Relaxed structures: Pm-3m TlBr(110) on C2/c ZrMo2O8(001)

2 cells of TlBr(110) on 1 of ZrMo2O8(001), with [1-1-1] along [1-10]; the film is strained by +2.7% and −0.7% in the plane and −0.7% along its normal. The learned potential PET-MAD placed the film on the substrate, for up to three pairs of terminations. DFT then relaxed up to 6 Å on each side of the interface, with the rest of the substrate held and the rest of the film rigid, and the same atoms of each slab alone.

The interface (14 Br, 12 Mo, 48 O, 14 Tl and 6 Zr atoms), relaxed in r2SCAN+rVV10:
94
Lattice="6.9537 0 0 2.5202 6.481 0 0 0 50.4" pbc="T T F"
O 4.474 0.001 6.617
O 7.08 1.477 6.786
O 8.525 4.081 7.403
O 5.857 3.843 7.57
O 4.037 5.753 7.588
Mo 7.239 2.905 7.885
Zr 8.943 6.142 7.854
Mo 5.728 6.415 7.864
O 2.803 1.538 8.242
O 6.605 1.325 9.103
O 7.09 5.941 9.057
O 7.4 3.368 9.837
O 2.419 5.29 9.875
O 3.978 3.043 10.473
O 5.205 5.462 10.663
Mo 6.64 1.821 10.994
Mo 3.69 4.602 11.031
Zr 7.308 5.13 11.026
O 5.271 0.741 11.291
O 0.993 0.944 11.592
O 6.466 3.333 12.081
O 2.004 4.552 12.194
O 4.188 4.441 12.969
O 6.68 5.66 13.082
O 2.688 1.522 13.631
O 5.378 1.754 13.903
Mo 2.485 4.364 14.109
Mo 4.015 0.654 14.207
Zr 5.841 3.804 14.158
O 7.919 3.492 14.414
O 9.11 5.916 14.685
O 3.807 3.694 15.235
O 5.846 5.575 15.348
O 4.014 1.17 16.123
O 6.053 3.051 16.236
O 0.75 0.829 16.786
O 1.94 3.253 17.057
Zr 4.019 2.941 17.313
Mo 5.845 6.091 17.264
Mo 7.375 2.381 17.362
O 4.482 4.991 17.568
O 7.172 5.223 17.84
O 3.18 1.085 18.389
O 5.671 2.304 18.502
O 0.902 2.193 19.277
O 3.394 3.412 19.39
O 8.864 5.757 19.925
O 4.594 5.994 20.204
Mo 6.15 2.143 20.415
Zr 2.558 1.566 20.47
Mo 3.232 4.891 20.505
O 4.638 1.28 20.733
O 5.869 3.691 21.019
O 7.438 1.42 21.535
O 2.49 3.339 21.648
O 3.265 5.379 22.403
O 2.799 0.817 22.516
Zr 0.673 0.663 23.543
Mo 2.471 3.847 23.592
O 5.561 1.016 23.7
O 6.587 5.23 23.845
O 7.998 2.806 23.878
Mo 3.841 0.418 23.986
O 3.759 2.892 24.203
O 2.441 5.307 24.632
O 2.174 0.478 24.905
Tl 5.912 3.665 26.229
Br 4.654 0.487 26.614
Br 1.842 3.115 27.216
Tl 3.375 6.237 27.296
Tl 3.373 1.53 29.715
Br 4.701 4.56 29.696
Br 6.726 1.316 29.908
Tl 7.963 4.584 29.935
Br 2.178 3.008 32.584
Tl 5.655 3.008 32.584
Tl 3.438 6.249 32.584
Br 6.915 6.249 32.584
Tl 3.286 1.388 35.358
Br 6.763 1.388 35.358
Br 4.546 4.629 35.358
Tl 8.023 4.629 35.358
Br 2.178 3.008 38.133
Tl 5.655 3.008 38.133
Tl 3.438 6.249 38.133
Br 6.915 6.249 38.133
Tl 3.286 1.392 40.98
Br 6.758 1.397 40.995
Br 4.541 4.638 40.995
Tl 8.023 4.632 40.98
Br 2.16 3.014 43.686
Tl 5.648 3.006 43.684
Tl 3.431 6.246 43.684
Br 6.897 6.254 43.686

The strained slab of Pm-3m TlBr(110) alone (14 Br and 14 Tl atoms), relaxed in r2SCAN+rVV10:
28
Lattice="6.9537 0 0 2.5202 6.481 0 0 0 30.24" pbc="T T F"
Br 2.14 3.096 6.841
Br 6.911 6.286 6.839
Tl 5.848 3.217 6.894
Tl 3.214 6.174 6.895
Tl 3.273 1.45 9.401
Br 6.746 1.449 9.503
Br 4.53 4.69 9.503
Tl 8.008 4.688 9.626
Br 2.167 3.063 12.355
Tl 5.643 3.063 12.355
Tl 3.427 6.304 12.355
Br 6.903 6.304 12.355
Tl 3.275 1.443 15.13
Br 6.752 1.443 15.13
Br 4.535 4.684 15.13
Tl 8.012 4.684 15.13
Br 2.167 3.063 17.905
Tl 5.643 3.063 17.905
Tl 3.427 6.304 17.905
Br 6.903 6.304 17.905
Tl 3.274 1.447 20.752
Br 6.747 1.452 20.767
Br 4.53 4.693 20.767
Tl 8.011 4.687 20.752
Br 2.149 3.069 23.458
Tl 5.636 3.061 23.456
Tl 3.42 6.301 23.456
Br 6.886 6.309 23.458
